Relaxed structures: P63/mmc TiSe(10-10) on Im-3m W(110)

3 cells of TiSe(10-10) on 10 of W(110), with [1-213] along [1-12]; the film is strained by +3.7% and −1.7% in the plane and −0.4% along its normal. The learned potential PET-MAD placed the film on the substrate, for up to three pairs of terminations. DFT then relaxed up to 6 Å on each side of the interface, with the rest of the substrate held and the rest of the film rigid, and the same atoms of each slab alone.

The interface (24 Se, 24 Ti and 60 W atoms), relaxed in r2SCAN+rVV10:
108
Lattice="0 7.7376 0 -9.1188 2.5792 0 0 0 38.4" pbc="T T F"
W -4.559 1.292 7.236
W -1.823 1.292 7.236
W -8.206 3.872 7.236
W -5.47 3.872 7.236
W -2.735 3.872 7.236
W 0.001 3.872 7.236
W -6.382 6.451 7.236
W -3.647 6.451 7.236
W -0.911 6.451 7.236
W -7.294 9.03 7.236
W -9.118 2.58 9.386
W -6.382 2.58 9.386
W -3.646 2.58 9.386
W -0.911 2.58 9.386
W -7.294 5.16 9.386
W -4.558 5.16 9.386
W -1.822 5.16 9.386
W -8.206 7.739 9.386
W -5.47 7.739 9.386
W -2.734 7.739 9.386
W -4.559 1.29 11.615
W -1.824 1.29 11.615
W -8.207 3.869 11.615
W -5.471 3.869 11.615
W -2.736 3.869 11.615
W 0 3.869 11.615
W -6.383 6.448 11.615
W -3.647 6.448 11.615
W -0.912 6.448 11.615
W -7.295 9.027 11.615
W -0.002 0.002 13.846
W -6.38 2.576 13.847
W -7.296 5.158 13.845
W -4.553 5.162 13.845
W -1.829 5.159 13.848
W -8.212 7.735 13.839
W -5.473 7.734 13.847
W -3.645 2.575 13.851
W -0.915 2.574 13.855
W -2.738 7.742 13.862
W -5.473 3.868 16.042
W -4.553 1.288 16.139
W -1.82 1.285 16.104
W -8.212 3.868 16.09
W -2.738 3.867 16.088
W -0.011 3.856 16.054
W -6.38 6.452 16.065
W -3.649 6.466 16.083
W -0.915 6.458 16.07
W -7.296 9.021 16.058
W -4.591 5.127 18.216
W -8.206 7.744 18.222
W -0.009 0.027 18.334
W -3.62 2.505 18.298
W -6.388 2.575 18.274
W -0.865 2.629 18.309
W -7.306 5.176 18.276
W -1.831 5.193 18.27
W -5.48 7.658 18.389
W -2.739 7.71 18.392
Se -4.955 3.664 20.31
Se -7.253 8.827 20.31
Ti -1.687 1.4 20.486
Ti -7.599 3.646 20.538
Se -1.774 4.035 20.546
Ti -3.757 6.057 20.558
Ti -0.717 6.449 20.661
Ti -8.373 6.512 20.736
Ti -4.752 8.824 20.81
Se -5.995 6.29 22.13
Se -2.823 7.751 22.233
Se -9.088 4.488 22.334
Se -5.947 2.256 23.178
Se -9.053 8.293 23.171
Se -2.991 4.037 23.337
Ti -3.662 1.707 24.247
Ti -6.739 7.681 24.241
Ti -8.222 2.905 24.264
Ti -0.744 3.347 24.34
Ti -5.233 4.673 24.298
Ti -2.195 6.324 24.33
Se -1.415 0.963 25.216
Se -7.52 5.305 25.195
Se -4.475 7.041 25.192
Se -4.472 3.141 26.229
Se -1.433 4.86 26.229
Se -7.512 9.159 26.229
Ti -2.205 2.538 27.218
Ti -6.738 3.74 27.218
Ti -3.699 5.46 27.218
Ti -8.285 6.836 27.218
Ti -0.659 7.179 27.218
Ti -5.245 8.556 27.218
Se -9.034 4.429 27.992
Se -5.994 6.149 27.992
Se -2.955 7.868 27.992
Se -5.985 2.284 29.347
Se -2.946 4.004 29.347
Se -9.025 8.303 29.347
Ti -3.61 1.455 29.914
Ti -8.356 3.111 29.912
Ti -0.57 3.175 29.914
Ti -5.316 4.831 29.912
Ti -2.277 6.55 29.912
Ti -6.649 7.473 29.914
Se -1.425 0.995 31.178
Se -7.504 5.293 31.178
Se -4.464 7.013 31.178

The strained slab of P63/mmc TiSe(10-10) alone (24 Se and 24 Ti atoms), relaxed in r2SCAN+rVV10:
48
Lattice="0 7.7376 0 -9.1188 2.5792 0 0 0 24" pbc="T T F"
Se -4.469 3.125 6.558
Se -1.43 4.844 6.558
Se -7.509 9.143 6.558
Ti -2.266 2.624 7.803
Ti -6.672 3.627 7.803
Ti -3.632 5.347 7.803
Ti -8.345 6.923 7.803
Ti -0.592 7.066 7.803
Ti -5.305 8.642 7.803
Se -9.029 4.415 8.3
Se -5.989 6.134 8.3
Se -2.949 7.853 8.3
Se -5.994 2.262 9.697
Se -2.955 3.982 9.697
Se -9.034 8.28 9.697
Ti -3.684 1.587 10.373
Ti -8.306 2.937 10.373
Ti -0.644 3.306 10.373
Ti -5.266 4.656 10.373
Ti -2.227 6.376 10.373
Ti -6.723 7.605 10.373
Se -1.435 0.972 11.438
Se -7.514 5.271 11.438
Se -4.474 6.991 11.438
Se -4.476 3.122 12.514
Se -1.436 4.842 12.514
Se -7.515 9.14 12.514
Ti -2.209 2.519 13.502
Ti -6.742 3.722 13.502
Ti -3.702 5.441 13.502
Ti -8.288 6.818 13.502
Ti -0.662 7.161 13.502
Ti -5.249 8.537 13.502
Se -9.038 4.411 14.277
Se -5.998 6.13 14.277
Se -2.958 7.85 14.277
Se -5.989 2.266 15.632
Se -2.949 3.985 15.632
Se -9.029 8.284 15.632
Ti -3.613 1.437 16.198
Ti -8.359 3.093 16.197
Ti -0.573 3.156 16.198
Ti -5.32 4.812 16.197
Ti -2.28 6.532 16.197
Ti -6.653 7.455 16.198
Se -1.428 0.976 17.462
Se -7.507 5.274 17.462
Se -4.468 6.994 17.462
